Relaxed surfaces of ThPb5K3F17 (P1)

Miller indices refer to the conventional cell with roughly a = 11.4 Å, b = 3.8 Å, c = 11.3 Å, alpha = 90.0°, beta = 119.4°, gamma = 90.0°. A slab's termination, or an adsorbate's site, needn't be the most stable one. Unless it was free, the lattice is the bulk crystal's, which may come from another functional.

A (100) slab (34 F, 6 K, 10 Pb and 2 Th atoms), relaxed in r2SCAN with the first 27 atoms held:
52
Lattice="3.7851 0 0 -0.0025 11.3199 0 0 0 34.4894" pbc="T T F"
Pb 0.082 11.208 12.432
Pb 2.185 3.715 12.589
K 1.93 7.6 12.623
F 1.978 10.035 13.453
F 0.065 3.029 14.149
F 2.067 5.512 14.111
F 0.096 8.107 14.734
F 0.078 11.127 15.399
K 1.938 1.823 15.79
Pb 2.039 9.436 15.767
Pb 0.097 5.704 15.883
F 2.032 7.086 16.686
F 2.035 4.18 16.76
F 1.992 0.074 17.73
F 0.092 9.398 18.054
F 0.103 2.069 18.152
F 0.126 5.396 18.582
Pb 2.026 3.931 19.116
Th 0.099 0.033 19.212
K 1.962 7.605 19.186
F 1.987 1.318 20.025
F 1.989 10.061 19.966
F 2.024 5.689 20.857
F 0.123 3.59 21.17
F 0.11 8.101 21.238
F 0.06 11.207 21.546
Pb 0.135 5.556 22.352
F 1.98 5.683 7.908
F 0.079 3.577 8.373
F 0.089 7.773 8.514
F 0.102 10.932 8.767
K 1.957 1.856 9.111
Th 0.087 5.595 9.292
Pb 2.177 9.449 9.303
F 1.976 4.302 10.156
F 1.979 6.889 10.221
F 1.974 11.253 10.962
F 0.003 9.181 11.261
F 0.039 2.256 11.436
F 0.047 5.422 11.718
Pb 2.273 9.412 22.423
K 1.967 1.999 22.489
F 2.029 4.438 23.507
F 2.216 11.235 23.985
F 0.07 8.698 24.098
F 0.144 2.676 24.654
F 0.077 5.533 25.628
K 1.941 7.473 25.626
Pb 2.09 3.719 25.721
Pb 3.723 11.2 25.785
F 2.169 1.467 26.527
F 2.148 9.778 26.586

A (001) slab (34 F, 6 K, 10 Pb and 2 Th atoms), relaxed in r2SCAN with the first 27 atoms held:
52
Lattice="3.7851 0 0 -0.0535 11.4169 0 0 0 34.5747" pbc="T T F"
K 1.857 3.743 12.141
F -0.012 5.615 13.138
F -0.026 8.777 13.326
F 0.005 2.206 13.588
F 1.885 4.281 14.661
F 1.885 6.884 14.712
Pb 2.131 1.736 15.33
K 1.831 9.435 15.271
Th -0.008 5.575 15.41
F 0.011 0.04 15.507
F 3.74 3.476 16.439
F -0.004 7.505 16.655
F 1.88 5.505 16.929
F 2.014 1.304 17.646
F 1.928 9.76 17.8
K 1.876 3.629 18.723
Pb 1.92 7.588 18.75
Pb -0.01 11.276 18.69
F 0.016 5.635 19.47
F 0.019 8.778 19.758
F 0.043 2.047 20.208
F 1.925 11.262 20.288
F 1.917 6.946 21.14
F 1.925 4.114 21.25
Pb 0.028 5.582 21.763
Pb 1.985 1.807 21.875
K 1.855 9.347 21.976
F 1.967 7.181 7.979
F 2.004 4.042 8.162
Pb 3.647 5.857 8.859
Pb 1.959 1.948 8.95
K 1.852 9.437 9.055
F -0.02 11.327 9.627
F 0.063 2.891 9.923
F -0.025 7.908 10.365
F 1.973 5.693 10.527
F 1.941 1.357 11.203
F 1.884 9.976 11.541
Pb -0.01 11.416 12
Pb 1.938 7.598 12.147
F 0.059 11.208 22.924
F 0.05 3.028 23.045
F 3.69 7.809 23.357
F 2.011 1.061 24.374
F 1.981 9.863 24.445
K 1.983 3.553 25.234
F 0.07 5.657 25.232
Pb 2.407 7.476 25.191
Th 0.078 11.249 25.254
F 0.113 1.884 26.102
F 0.09 8.987 26.117
F 1.968 11.174 26.659
